Relaxed point defects in Bi2ZnO5 (Pbca)

Each is one defect in a periodic cell, named by the atoms that it adds and removes. Nearby atoms may have rearranged, and its site needn't be the most stable one. Unless it was free, the lattice is the bulk crystal's, which may come from another functional.

One interstitial H atom (Bi32HO80Zn16, charge +1), loosely relaxed in r2SCAN:
129
Lattice="-11.0477 0 0 -5.5238 0 10.0738 0 16.0292 0" pbc="T T T"
O -9.217 5.77 0.015
O -3.723 5.816 0.071
O -6.497 7.254 0.146
O -4.328 8.871 0.06
O -10.08 13.801 0.057
O -4.555 13.8 0.067
O -0.999 7.156 0.166
O -7.262 15.177 0.155
O -1.734 15.185 0.152
H -3.656 8.626 0.759
Bi -7.663 1.004 1.175
Bi -2.137 1.007 1.179
Bi -11.646 9.029 1.152
Bi -6.254 9.059 1.28
Bi -10.427 3.983 1.366
Bi -4.894 3.973 1.363
Zn -7.983 6.345 1.397
Zn -2.43 6.349 1.448
Bi -8.918 12.031 1.352
Bi -3.385 12.034 1.361
Zn -11.341 14.402 1.422
Zn -5.823 14.399 1.43
O -8.458 2.831 1.917
O -2.919 2.832 1.927
O -10.871 10.842 1.924
O -5.365 10.851 1.947
O -2.45 8.256 2.057
O -6.004 0.148 2.249
O -11.522 0.15 2.244
O -6.543 5.235 2.244
O -12.062 5.237 2.294
O -7.882 8.106 2.256
O -7.271 13.25 2.275
O -1.742 13.256 2.261
O -8.759 0.156 2.792
O -3.238 0.15 2.788
O -9.308 5.232 2.769
O -3.783 5.23 2.774
O -10.654 8.167 2.823
O -5.087 8.168 2.802
O -10.021 13.245 2.778
O -4.505 13.248 2.785
O -8.075 10.769 3.041
O -11.213 2.83 3.109
O -5.693 2.829 3.102
O -2.597 10.848 3.118
Zn -10.747 6.361 3.624
Zn -5.235 6.373 3.609
Zn -8.58 14.405 3.616
Zn -3.057 14.405 3.621
Bi -7.663 3.988 3.665
Bi -2.144 3.973 3.686
Bi -11.678 12.012 3.678
Bi -6.155 12.024 3.694
Bi -10.426 1.004 3.854
Bi -4.902 1.007 3.85
Bi -8.952 9.021 3.868
Bi -3.391 9.031 3.857
O -9.343 7.178 4.902
O -3.776 7.168 4.855
O -10.017 15.186 4.886
O -4.5 15.188 4.885
O -12.001 5.771 5.005
O -6.503 5.789 4.98
O -12.838 13.801 4.98
O -7.333 13.803 4.995
O -9.259 2.227 5.09
O -3.732 2.228 5.077
O -4.567 10.239 5.084
O -10.096 10.268 5.083
O -12.084 0.841 5.178
O -6.557 0.844 5.186
O -12.763 8.827 5.163
O -7.287 8.857 5.198
Bi -13.184 6.988 6.214
Bi -7.669 7.003 6.218
Bi -11.675 15.026 6.21
Bi -6.154 15.024 6.217
Zn -13.523 1.623 6.446
Bi -10.429 3.992 6.394
Bi -4.907 4.012 6.384
Bi -14.436 12.043 6.393
Bi -8.916 12.064 6.402
Zn -7.997 1.626 6.456
Zn -5.814 9.642 6.456
Zn -11.348 9.652 6.451
O -5.358 13.199 6.948
O -13.985 5.175 6.961
O -8.485 5.218 7.001
O -10.888 13.196 6.956
O -12.073 2.761 7.293
O -6.556 2.78 7.293
O -11.53 7.886 7.313
O -6.03 7.876 7.306
O -12.785 10.796 7.29
O -7.25 10.816 7.271
O -13.344 15.872 7.273
O -7.819 15.875 7.281
O -14.845 2.763 7.792
O -9.309 2.775 7.813
O -14.297 7.867 7.792
O -10.027 10.776 7.821
O -4.498 10.79 7.806
O -10.581 15.871 7.829
O -5.056 15.873 7.829
O -8.783 7.884 7.855
O -5.691 5.179 8.14
O -13.654 13.194 8.147
O -11.236 5.161 8.153
O -8.132 13.195 8.156
Zn -10.759 1.625 8.648
Zn -5.24 1.625 8.644
Zn -14.091 9.641 8.623
Zn -8.511 9.686 8.56
Bi -13.206 3.986 8.709
Bi -7.659 4.004 8.717
Bi -11.673 12.05 8.705
Bi -6.134 12.051 8.703
Bi -10.421 6.952 8.863
Bi -4.886 6.991 8.881
Bi -14.436 15.022 8.892
Bi -8.914 15.023 8.898
O -14.837 0.847 9.912
O -9.316 0.845 9.92
O -15.501 8.836 9.92
O -12.011 2.224 10.024
O -6.491 2.228 10.017
O -12.785 10.216 9.97
O -7.284 10.236 9.978

One interstitial H atom (Bi32HO80Zn16, charge -1), loosely relaxed in r2SCAN:
129
Lattice="-11.0477 0 0 -5.5238 0 10.0738 0 16.0292 0" pbc="T T T"
O -10.127 13.78 0.04
O -3.977 0.906 0.097
O -9.261 5.797 0.05
O -3.733 5.796 0.053
O -6.565 7.17 0.143
O -1.038 7.167 0.143
O -4.608 13.733 0.115
O -7.311 15.149 0.155
O -1.804 15.275 0.182
H -4.649 0.657 0.795
Bi -7.691 1.005 1.148
Bi -11.686 9.024 1.169
Bi -6.166 9.022 1.174
Bi -2.047 1.055 1.272
Bi -8.936 12.013 1.345
Bi -10.432 4.004 1.365
Bi -4.907 4.01 1.355
Zn -8.003 6.383 1.418
Zn -2.474 6.382 1.422
Bi -3.428 12.009 1.359
Zn -11.388 14.393 1.394
Zn -5.879 14.357 1.446
O -8.48 2.835 1.931
O -10.89 10.841 1.911
O -5.38 10.833 1.927
O -5.833 0.242 2.029
O -2.929 2.877 1.954
O -7.821 8.157 2.244
O -2.291 8.158 2.241
O -11.434 0.13 2.256
O -6.558 5.248 2.254
O -12.078 5.255 2.28
O -7.292 13.234 2.282
O -1.768 13.249 2.254
O -8.66 0.161 2.843
O -3.191 0.174 2.842
O -9.322 5.237 2.772
O -3.798 5.248 2.77
O -10.578 8.158 2.766
O -5.051 8.157 2.767
O -10.051 13.249 2.758
O -4.521 13.227 2.813
O -11.264 2.802 3.065
O -5.702 2.857 3.095
O -8.142 10.834 3.088
O -2.596 10.832 3.105
Zn -10.764 6.39 3.604
Zn -5.242 6.391 3.603
Zn -8.61 14.375 3.625
Zn -3.071 14.394 3.631
Bi -7.66 3.986 3.667
Bi -2.145 4.009 3.694
Bi -11.691 12.011 3.666
Bi -6.174 11.986 3.695
Bi -8.928 9.024 3.842
Bi -3.393 9.021 3.841
Bi -10.38 1.012 3.876
Bi -4.897 1.02 3.858
O -9.322 7.17 4.873
O -3.785 7.165 4.869
O -10 15.181 4.905
O -4.517 15.167 4.873
O -11.982 5.794 5.009
O -6.488 5.795 4.976
O -7.332 13.75 4.965
O -12.82 13.788 4.97
O -6.57 0.834 5.132
O -9.244 2.274 5.102
O -3.736 2.254 5.106
O -10.108 10.229 5.063
O -4.58 10.231 5.052
O -12.058 0.868 5.179
O -12.791 8.85 5.184
O -7.269 8.853 5.171
Bi -13.184 7.006 6.213
Bi -7.666 7.006 6.204
Bi -11.681 15.032 6.218
Bi -6.166 14.992 6.203
Zn -13.515 1.628 6.443
Zn -7.98 1.615 6.437
Bi -10.412 4.04 6.393
Bi -4.898 4.02 6.382
Zn -5.809 9.631 6.437
Bi -14.431 12.031 6.378
Bi -8.897 12.019 6.405
Zn -11.338 9.64 6.451
O -13.983 5.191 6.945
O -8.449 5.183 6.946
O -10.829 13.232 7.018
O -5.339 13.162 6.959
O -7.813 15.864 7.248
O -12.092 2.815 7.266
O -6.552 2.784 7.278
O -11.53 7.869 7.289
O -5.999 7.856 7.266
O -7.255 10.741 7.289
O -12.774 10.786 7.281
O -13.369 15.876 7.268
O -14.842 2.789 7.814
O -9.314 2.772 7.828
O -14.286 7.853 7.823
O -8.762 7.854 7.821
O -10.029 10.772 7.8
O -4.483 10.752 7.764
O -10.619 15.92 7.829
O -5.075 15.865 7.826
O -11.209 5.189 8.148
O -5.687 5.183 8.144
O -8.067 13.109 8.144
O -13.645 13.175 8.128
Zn -5.242 1.622 8.628
Zn -10.828 1.668 8.568
Zn -14.095 9.639 8.627
Zn -8.583 9.639 8.637
Bi -13.201 4.033 8.708
Bi -7.656 4.022 8.708
Bi -11.675 12.034 8.705
Bi -6.133 11.994 8.698
Bi -10.427 7.008 8.893
Bi -4.908 7.005 8.885
Bi -8.952 14.94 8.866
Bi -14.471 15 8.875
O -14.883 0.835 9.927
O -15.558 8.862 9.901
O -10.029 8.858 9.916
O -12.08 2.242 9.957
O -6.547 2.24 9.953
O -12.866 10.229 10.018
O -7.348 10.225 10.024

One interstitial H atom (Bi32HO80Zn16, atomic moments summing to 0.9 μB), loosely relaxed in r2SCAN:
129
Lattice="-11.0477 0 0 -5.5238 0 10.0738 0 16.0292 0" pbc="T T T"
O -4.601 13.793 0.034
O -9.49 0.892 0.088
O -9.257 5.8 0.069
O -3.737 5.803 0.062
O -10.111 13.796 0.095
O -6.557 7.179 0.155
O -1.036 7.182 0.152
O -1.777 15.173 0.17
O -7.326 15.28 0.169
H -10.164 0.648 0.787
Bi -2.162 1.027 1.159
Bi -11.679 9.033 1.181
Bi -6.153 9.035 1.179
Bi -7.565 1.062 1.282
Bi -10.427 4.026 1.372
Bi -4.9 4.021 1.368
Zn -7.992 6.393 1.433
Zn -2.471 6.393 1.425
Bi -8.929 12.012 1.363
Bi -3.394 12.019 1.359
Zn -5.846 14.393 1.4
Zn -11.385 14.381 1.453
O -2.947 2.848 1.935
O -10.896 10.853 1.929
O -5.358 10.858 1.917
O -11.353 0.26 2.049
O -8.448 2.87 1.958
O -2.293 8.172 2.248
O -5.919 0.125 2.262
O -12.073 5.257 2.264
O -6.545 5.259 2.285
O -7.81 8.173 2.25
O -7.277 13.264 2.259
O -1.752 13.259 2.292
O -8.715 0.177 2.834
O -3.142 0.174 2.842
O -3.792 5.246 2.781
O -9.311 5.252 2.786
O -10.572 8.169 2.784
O -5.052 8.173 2.785
O -10.033 13.25 2.798
O -4.509 13.264 2.769
O -5.732 2.797 3.066
O -11.218 2.86 3.12
O -8.116 10.85 3.105
O -2.605 10.851 3.101
Zn -10.759 6.399 3.62
Zn -5.235 6.398 3.618
Zn -8.583 14.403 3.631
Zn -3.069 14.393 3.634
Bi -7.661 4.019 3.699
Bi -2.132 4.005 3.678
Bi -11.679 11.998 3.696
Bi -6.15 12.017 3.673
Bi -10.416 1.03 3.866
Bi -4.856 1.024 3.875
Bi -8.91 9.033 3.854
Bi -3.393 9.035 3.854
O -9.306 7.181 4.88
O -3.791 7.183 4.883
O -10.032 15.186 4.876
O -4.468 15.2 4.911
O -12.012 5.799 4.986
O -6.463 5.799 5.011
O -12.85 13.775 4.988
O -7.297 13.804 4.984
O -9.25 2.25 5.107
O -3.714 2.273 5.102
O -10.092 10.25 5.068
O -4.566 10.248 5.083
O -12.094 0.833 5.152
O -6.526 0.867 5.196
O -12.785 8.866 5.183
O -7.26 8.867 5.194
Bi -13.184 7.016 6.212
Bi -7.656 7.017 6.219
Bi -11.681 15.007 6.216
Bi -6.144 15.035 6.229
Bi -10.421 4.035 6.395
Bi -4.89 4.055 6.401
Zn -11.329 9.641 6.447
Bi -14.42 12.025 6.411
Bi -8.903 12.04 6.392
Zn -13.504 1.631 6.453
Zn -7.991 1.635 6.459
Zn -5.81 9.647 6.46
O -13.969 5.191 6.958
O -8.453 5.198 6.952
O -10.864 13.185 6.967
O -5.303 13.247 7.023
O -12.072 2.789 7.292
O -6.563 2.817 7.279
O -11.519 7.867 7.278
O -5.999 7.876 7.296
O -12.778 10.768 7.297
O -7.247 10.802 7.29
O -13.336 15.882 7.282
O -7.811 15.89 7.294
O -14.833 2.78 7.832
O -9.314 2.795 7.819
O -14.278 7.86 7.833
O -8.755 7.862 7.833
O -10.008 10.77 7.782
O -4.5 10.786 7.812
O -10.578 15.882 7.814
O -5.058 15.926 7.852
O -8.117 13.19 8.144
O -11.207 5.194 8.15
O -5.681 5.198 8.155
O -13.608 13.147 8.166
Zn -10.764 1.63 8.632
Zn -5.298 1.686 8.578
Zn -8.569 9.646 8.64
Bi -13.179 4.039 8.713
Bi -7.676 4.048 8.714
Zn -14.101 9.644 8.651
Bi -11.649 12.007 8.707
Bi -6.148 12.035 8.714
Bi -10.427 7.016 8.895
Bi -4.898 7.017 8.904
Bi -14.46 14.963 8.866
Bi -8.935 15.012 8.882
O -9.352 0.84 9.929
O -15.543 8.865 9.927
O -10.026 8.87 9.915
O -12.067 2.231 9.968
O -6.537 2.25 9.977
O -12.855 10.241 10.028
O -7.326 10.243 10.018

One interstitial Mg atom (Bi32MgO80Zn16, charge +2), loosely relaxed in r2SCAN:
129
Lattice="-11.0477 0 0 -5.5238 0 10.0738 0 16.0292 0" pbc="T T T"
O -9.228 5.764 0.017
O -3.737 5.771 0.039
O -6.561 7.177 0.129
O -1.023 7.168 0.149
O -10.094 13.776 0.056
O -1.611 15.246 0.129
O -4.613 14.2 0.155
O -7.331 15.15 0.205
Bi -7.83 1.014 1.221
Bi -2.081 1.044 1.201
Bi -11.687 9.025 1.184
Bi -6.167 9.014 1.184
Bi -10.458 4.025 1.347
Bi -4.914 3.998 1.327
Zn -7.993 6.386 1.401
Zn -2.478 6.378 1.405
Bi -8.918 11.994 1.38
Bi -3.398 11.976 1.4
Zn -11.329 14.384 1.458
O -8.44 2.893 1.842
Zn -5.809 14.23 1.807
O -2.955 2.826 1.942
O -10.884 10.848 1.931
O -5.379 10.82 1.977
O -5.954 0.166 2.098
O -6.547 5.248 2.241
O -2.298 8.147 2.24
O -7.837 8.159 2.236
O -11.531 0.121 2.308
O -12.087 5.255 2.279
O -1.763 13.244 2.275
O -7.308 13.184 2.386
O -3.254 0.121 2.719
O -3.812 5.217 2.743
O -9.321 5.247 2.767
O -10.605 8.173 2.809
O -5.066 8.152 2.79
O -10.052 13.252 2.795
O -8.764 0.14 2.871
O -4.505 13.165 2.894
O -11.261 2.803 3.078
O -5.719 2.822 3.064
O -8.149 10.812 3.117
O -2.591 10.811 3.052
Zn -10.781 6.387 3.601
Zn -5.235 6.378 3.597
Zn -3.018 14.4 3.616
Bi -7.661 4.035 3.665
Bi -2.163 3.994 3.679
Bi -11.679 11.986 3.684
Zn -8.622 14.355 3.698
Bi -4.885 1.035 3.802
Bi -3.399 9 3.843
Bi -6.191 11.847 3.775
Bi -10.46 1.018 3.905
Bi -8.935 9.003 3.862
O -4.462 15.218 4.838
O -3.77 7.138 4.871
O -9.315 7.154 4.891
O -9.26 2.264 5.048
O -12.006 5.801 5.021
O -6.503 5.787 4.963
O -12.838 13.796 5.017
O -7.307 13.774 5.022
O -10.017 15.215 4.964
O -6.552 0.822 5.112
O -3.734 2.242 5.054
O -10.074 10.248 5.113
O -4.574 10.237 5.056
O -12.102 0.818 5.241
O -12.811 8.901 5.205
O -7.263 8.879 5.186
Bi -13.182 7.038 6.232
Bi -7.643 7.032 6.215
Bi -6.107 15.019 6.167
Bi -10.387 4.191 6.299
Bi -11.687 14.997 6.275
Zn -7.952 1.679 6.376
Bi -4.901 4.049 6.395
Bi -14.414 12.045 6.398
Bi -8.913 11.998 6.411
Zn -13.558 1.632 6.452
Zn -5.795 9.644 6.475
Zn -11.345 9.662 6.476
O -13.992 5.227 7.023
O -8.428 5.221 6.96
O -10.852 13.21 7.006
O -5.315 13.229 6.995
O -12.079 2.876 7.173
O -7.805 15.894 7.2
O -6.527 2.78 7.284
O -11.515 7.888 7.286
O -5.973 7.86 7.269
O -12.766 10.821 7.331
O -7.252 10.786 7.31
O -13.312 15.918 7.36
O -9.277 2.849 7.688
O -14.816 2.791 7.799
O -14.282 7.888 7.835
O -8.743 7.876 7.838
O -10.028 10.787 7.834
O -4.488 10.779 7.796
O -5.04 15.911 7.771
O -10.616 15.866 7.981
O -11.201 5.219 8.093
O -5.697 5.184 8.149
O -13.618 13.213 8.131
Zn -10.783 1.801 8.248
O -8.131 13.141 8.234
Zn -5.242 1.648 8.619
Bi -7.662 4.037 8.697
Bi -13.182 4.064 8.67
Zn -8.582 9.648 8.676
Zn -14.1 9.655 8.671
Bi -11.663 12.038 8.743
Bi -6.117 12.007 8.729
Bi -10.412 7.024 8.89
Bi -4.89 7.009 8.892
Bi -14.485 14.992 8.877
Bi -8.732 15.023 8.857
O -14.948 0.789 9.945
O -9.231 0.883 9.872
O -11.95 1.836 9.921
O -15.554 8.866 9.928
O -10.017 8.859 9.947
O -6.467 2.26 10.027
O -12.839 10.266 10.031
Mg -11.044 0.003 10.072
O -7.346 10.271 10.056

One interstitial Mg atom (Bi32MgO80Zn16), loosely relaxed in r2SCAN:
129
Lattice="-11.0477 0 0 -5.5238 0 10.0738 0 16.0292 0" pbc="T T T"
Mg -5.516 0.006 0
O -9.204 5.771 0.001
O -3.726 5.781 0.034
O -6.561 7.179 0.129
O -10.082 13.752 0.09
O -1.614 15.237 0.129
O -1.017 7.161 0.154
O -4.631 14.179 0.193
O -7.32 15.132 0.202
Bi -7.825 1.043 1.239
Bi -2.083 1.047 1.183
Bi -11.693 9.024 1.181
Bi -6.168 9.015 1.181
Bi -4.919 3.995 1.348
Bi -10.473 4.043 1.355
Zn -7.999 6.39 1.401
Zn -2.49 6.377 1.412
Bi -8.947 12.001 1.377
Bi -3.43 12.005 1.407
Zn -11.344 14.397 1.452
O -8.482 2.971 1.844
Zn -5.866 14.231 1.779
O -2.973 2.847 1.949
O -10.9 10.841 1.93
O -5.392 10.818 1.977
O -5.933 0.156 2.104
O -6.558 5.268 2.246
O -2.297 8.143 2.244
O -7.836 8.16 2.239
O -11.503 0.151 2.276
O -12.109 5.279 2.298
O -1.784 13.246 2.276
O -7.34 13.171 2.391
O -3.225 0.135 2.742
O -3.826 5.229 2.747
O -9.343 5.292 2.76
O -10.609 8.174 2.806
O -5.062 8.151 2.783
O -10.073 13.243 2.804
O -8.773 0.158 2.911
O -4.534 13.159 2.911
O -5.756 2.838 3.046
O -2.605 10.807 3.044
O -11.269 2.842 3.089
O -8.16 10.802 3.118
Bi -7.68 4.044 3.646
Zn -10.797 6.397 3.609
Zn -5.243 6.38 3.596
Zn -3.034 14.407 3.629
Bi -2.172 3.99 3.673
Bi -11.704 11.994 3.689
Zn -8.644 14.375 3.707
Bi -4.874 1.039 3.799
Bi -3.399 9.003 3.842
Bi -6.209 11.865 3.784
Bi -10.472 1.022 3.914
Bi -8.938 9 3.865
O -3.766 7.138 4.867
O -9.317 7.156 4.895
O -4.446 15.208 4.861
O -11.998 5.806 5.033
O -6.485 5.801 4.978
O -4.583 10.229 5.044
O -12.833 13.771 4.999
O -7.301 13.761 4.997
O -10.033 15.2 4.972
O -6.534 0.837 5.105
O -9.268 2.281 5.07
O -3.742 2.272 5.07
O -10.092 10.234 5.1
O -12.118 0.833 5.22
O -12.815 8.9 5.208
O -7.261 8.875 5.181
Bi -13.181 7.035 6.233
Bi -7.64 7.034 6.212
Bi -6.096 15.012 6.16
Bi -10.368 4.178 6.292
Bi -11.697 14.997 6.274
Zn -13.546 1.628 6.439
Zn -7.934 1.66 6.364
Bi -4.881 4.042 6.39
Bi -14.402 12.043 6.399
Bi -8.893 11.991 6.426
Zn -5.781 9.635 6.466
Zn -11.334 9.655 6.48
O -13.981 5.234 7.034
O -8.416 5.231 6.963
O -10.823 13.188 7.017
O -5.307 13.184 6.977
O -12.057 2.888 7.153
O -7.796 15.878 7.162
O -6.509 2.787 7.273
O -11.516 7.884 7.291
O -5.969 7.857 7.271
O -7.231 10.742 7.317
O -12.747 10.805 7.333
O -13.337 15.91 7.343
O -9.25 2.86 7.683
O -14.797 2.79 7.799
O -14.284 7.893 7.829
O -8.743 7.877 7.834
O -10.015 10.767 7.828
O -4.465 10.757 7.778
O -5.068 15.876 7.805
O -10.633 15.876 7.972
O -11.186 5.219 8.099
O -13.596 13.193 8.119
O -5.683 5.188 8.153
O -8.093 13.065 8.231
Zn -10.739 1.801 8.267
Zn -5.225 1.632 8.624
Bi -13.153 4.037 8.666
Bi -7.637 4.023 8.702
Zn -8.576 9.644 8.675
Zn -14.088 9.657 8.665
Bi -11.651 12.042 8.729
Bi -6.104 11.991 8.717
Bi -8.736 14.997 8.841
Bi -10.409 7.023 8.894
Bi -4.884 7.008 8.894
Bi -14.48 14.989 8.899
O -14.941 0.799 9.946
O -9.234 0.902 9.876
O -11.929 1.859 9.884
O -15.558 8.87 9.923
O -10.017 8.859 9.946
O -6.476 2.282 9.992
O -12.851 10.257 10.04
O -7.366 10.264 10.07

One interstitial Mg atom (Bi32MgO80Zn16, charge +1, atomic moments summing to 0.9 μB), loosely relaxed in r2SCAN:
129
Lattice="-11.0477 0 0 -5.5238 0 10.0738 0 16.0292 0" pbc="T T T"
Mg -5.52 0.004 0
O -9.216 5.766 0.008
O -3.73 5.777 0.035
O -6.56 7.176 0.13
O -10.088 13.76 0.07
O -1.607 15.243 0.124
O -1.02 7.165 0.152
O -4.622 14.186 0.174
O -7.33 15.143 0.199
Bi -7.831 1.021 1.223
Bi -2.083 1.045 1.195
Bi -11.69 9.025 1.183
Bi -6.167 9.013 1.181
Bi -4.916 4 1.342
Bi -10.469 4.037 1.352
Zn -7.998 6.387 1.401
Zn -2.484 6.379 1.407
Bi -8.924 11.996 1.379
Bi -3.408 11.982 1.407
Zn -11.333 14.391 1.452
O -8.46 2.929 1.843
Zn -5.819 14.234 1.808
O -10.886 10.844 1.927
O -2.969 2.834 1.95
O -5.381 10.816 1.976
O -5.952 0.159 2.106
O -6.554 5.257 2.243
O -2.296 8.145 2.243
O -7.835 8.158 2.238
O -11.521 0.131 2.296
O -12.1 5.266 2.287
O -1.767 13.242 2.271
O -7.314 13.179 2.387
O -3.248 0.12 2.725
O -3.818 5.225 2.744
O -9.334 5.267 2.763
O -10.607 8.174 2.807
O -5.063 8.153 2.786
O -10.056 13.248 2.798
O -8.773 0.148 2.889
O -4.508 13.154 2.91
O -2.591 10.805 3.047
O -11.269 2.822 3.08
O -5.737 2.836 3.059
O -8.151 10.805 3.117
Zn -10.787 6.393 3.606
Zn -5.238 6.379 3.597
Zn -3.022 14.403 3.627
Bi -7.67 4.044 3.658
Bi -2.17 3.996 3.675
Bi -11.687 11.985 3.681
Zn -8.63 14.366 3.702
Bi -4.88 1.038 3.8
Bi -3.397 9.001 3.843
Bi -6.196 11.85 3.775
Bi -10.471 1.02 3.912
Bi -8.935 9.001 3.862
O -4.455 15.212 4.848
O -3.766 7.138 4.868
O -9.316 7.156 4.892
O -12.002 5.804 5.025
O -6.492 5.796 4.971
O -12.832 13.78 5.008
O -7.304 13.764 5.011
O -10.024 15.206 4.968
O -6.547 0.831 5.108
O -9.266 2.274 5.06
O -3.742 2.257 5.066
O -10.084 10.24 5.104
O -4.576 10.232 5.051
O -12.113 0.826 5.232
O -12.812 8.9 5.207
O -7.262 8.877 5.183
Bi -13.18 7.037 6.231
Bi -7.643 7.033 6.213
Bi -6.101 15.017 6.163
Bi -10.381 4.187 6.3
Bi -11.692 14.997 6.275
Zn -13.555 1.631 6.446
Zn -7.945 1.67 6.372
Bi -4.893 4.05 6.396
Bi -14.406 12.039 6.4
Bi -8.906 11.992 6.417
Zn -5.789 9.64 6.469
Zn -11.34 9.66 6.477
O -13.99 5.233 7.028
O -8.426 5.228 6.96
O -10.838 13.197 7.014
O -5.307 13.211 6.992
O -12.073 2.884 7.161
O -7.799 15.888 7.183
O -6.521 2.786 7.279
O -11.515 7.886 7.288
O -5.971 7.86 7.269
O -12.758 10.812 7.331
O -7.241 10.767 7.312
O -13.32 15.919 7.355
O -9.267 2.854 7.688
O -14.811 2.794 7.805
O -14.282 7.891 7.832
O -8.743 7.878 7.835
O -10.02 10.778 7.831
O -4.476 10.768 7.787
O -5.051 15.9 7.782
O -10.616 15.872 7.971
O -11.197 5.221 8.097
O -13.604 13.203 8.123
O -5.694 5.19 8.151
O -8.113 13.105 8.232
Zn -10.767 1.795 8.253
Zn -5.239 1.641 8.624
Bi -7.656 4.036 8.697
Bi -13.17 4.056 8.665
Zn -8.578 9.647 8.674
Zn -14.093 9.656 8.668
Bi -11.659 12.034 8.732
Bi -6.107 11.996 8.722
Bi -10.411 7.024 8.893
Bi -4.887 7.009 8.893
Bi -14.484 14.99 8.883
Bi -8.733 15.014 8.853
O -14.957 0.793 9.95
O -9.233 0.889 9.878
O -11.942 1.85 9.903
O -15.557 8.869 9.924
O -10.016 8.86 9.945
O -6.477 2.276 10.01
O -12.846 10.26 10.038
O -7.358 10.268 10.064

One interstitial F atom (Bi32FO80Zn16, charge -1), loosely relaxed in r2SCAN:
129
Lattice="-11.0477 0 0 -5.5238 0 10.0738 0 16.0292 0" pbc="T T T"
O -10.07 13.815 0.045
O -3.735 5.796 0.052
O -9.351 5.872 0.101
O -1.092 7.227 0.113
O -4.553 13.813 0.051
O -7.253 15.181 0.134
O -1.719 15.214 0.149
O -6.54 7.135 0.169
F -7.714 4.15 0.958
Bi -7.707 0.979 1.207
Bi -2.136 1.044 1.183
Bi -11.686 9.039 1.17
Bi -6.161 9.014 1.176
Bi -8.913 12 1.339
Bi -3.376 12.034 1.33
Bi -10.337 3.961 1.4
Bi -4.997 4.121 1.407
Zn -7.944 6.306 1.425
Zn -2.453 6.384 1.419
Zn -11.305 14.436 1.423
Zn -5.826 14.396 1.414
O -2.981 2.852 1.904
O -10.889 10.845 1.919
O -5.349 10.855 1.875
O -11.527 0.177 2.244
O -12.033 5.223 2.214
O -7.825 8.145 2.224
O -7.245 13.211 2.233
O -1.715 13.259 2.234
O -6.017 0.14 2.252
O -2.288 8.173 2.253
O -8.746 2.426 2.411
O -6.421 5.421 2.532
O -8.839 15.906 2.633
O -3.255 0.145 2.752
O -9.299 5.222 2.836
O -3.739 5.285 2.771
O -10.577 8.171 2.775
O -5.06 8.219 2.816
O -10.024 13.209 2.783
O -4.492 13.259 2.766
O -11.271 2.837 3.121
O -5.746 2.841 3.098
O -8.109 10.824 3.075
O -2.604 10.87 3.091
Zn -10.762 6.391 3.59
Bi -6.126 11.977 3.64
Zn -3.036 14.408 3.59
Bi -7.641 4.036 3.741
Bi -2.133 3.995 3.65
Zn -5.195 6.45 3.715
Bi -11.679 12.01 3.671
Zn -8.581 14.306 3.654
Bi -4.902 1.021 3.823
Bi -10.281 1.056 3.751
Bi -8.904 9.015 3.84
Bi -3.379 9.058 3.849
O -9.311 7.177 4.881
O -3.814 7.24 4.909
O -12.791 13.827 4.932
O -9.926 15.229 4.889
O -4.473 15.2 4.868
O -3.692 2.227 5.009
O -12.021 5.815 4.952
O -7.276 13.762 4.982
O -11.998 0.849 5.119
O -6.456 5.794 5.129
O -10.062 10.241 5.084
O -4.548 10.274 5.09
O -6.554 0.841 5.169
O -9.253 2.233 5.156
O -12.776 8.867 5.181
O -7.257 8.862 5.187
Bi -13.191 7.007 6.207
Bi -6.126 15.023 6.195
Bi -11.616 15.059 6.16
Bi -7.681 7.026 6.252
Zn -13.483 1.609 6.376
Bi -10.422 4.002 6.401
Bi -4.932 4.024 6.379
Zn -11.329 9.643 6.447
Zn -5.814 9.663 6.445
Bi -8.905 12.034 6.399
Bi -14.424 12.053 6.391
Zn -7.995 1.623 6.492
O -14.02 5.182 6.856
O -10.88 13.209 6.935
O -8.499 5.226 7.024
O -5.342 13.208 6.966
O -13.318 15.86 7.229
O -12.042 2.727 7.257
O -6.58 2.783 7.311
O -11.536 7.874 7.287
O -6.023 7.912 7.311
O -12.775 10.8 7.279
O -7.254 10.802 7.3
O -7.792 15.862 7.274
O -14.86 2.718 7.727
O -14.286 7.857 7.827
O -8.788 7.902 7.824
O -10.022 10.795 7.807
O -4.487 10.803 7.789
O -10.547 15.878 7.817
O -5.037 15.879 7.804
O -9.324 2.804 7.854
O -11.244 5.188 8.135
O -5.693 5.193 8.127
O -13.656 13.181 8.161
O -8.117 13.193 8.161
Zn -5.243 1.628 8.634
Zn -14.097 9.644 8.626
Zn -10.767 1.617 8.653
Bi -13.216 3.972 8.654
Bi -7.667 4.037 8.74
Zn -8.592 9.659 8.674
Bi -6.132 12.043 8.707
Bi -11.673 12.054 8.69
Bi -10.432 6.992 8.88
Bi -4.927 7.03 8.893
Bi -14.415 15.031 8.871
Bi -8.894 15.031 8.9
O -14.851 0.848 9.899
O -9.309 0.852 9.911
O -10.034 8.841 9.921
O -15.58 8.908 9.889
O -12.109 2.145 9.952
O -6.479 2.248 10.019
O -12.842 10.234 10.001
O -7.349 10.275 10.038
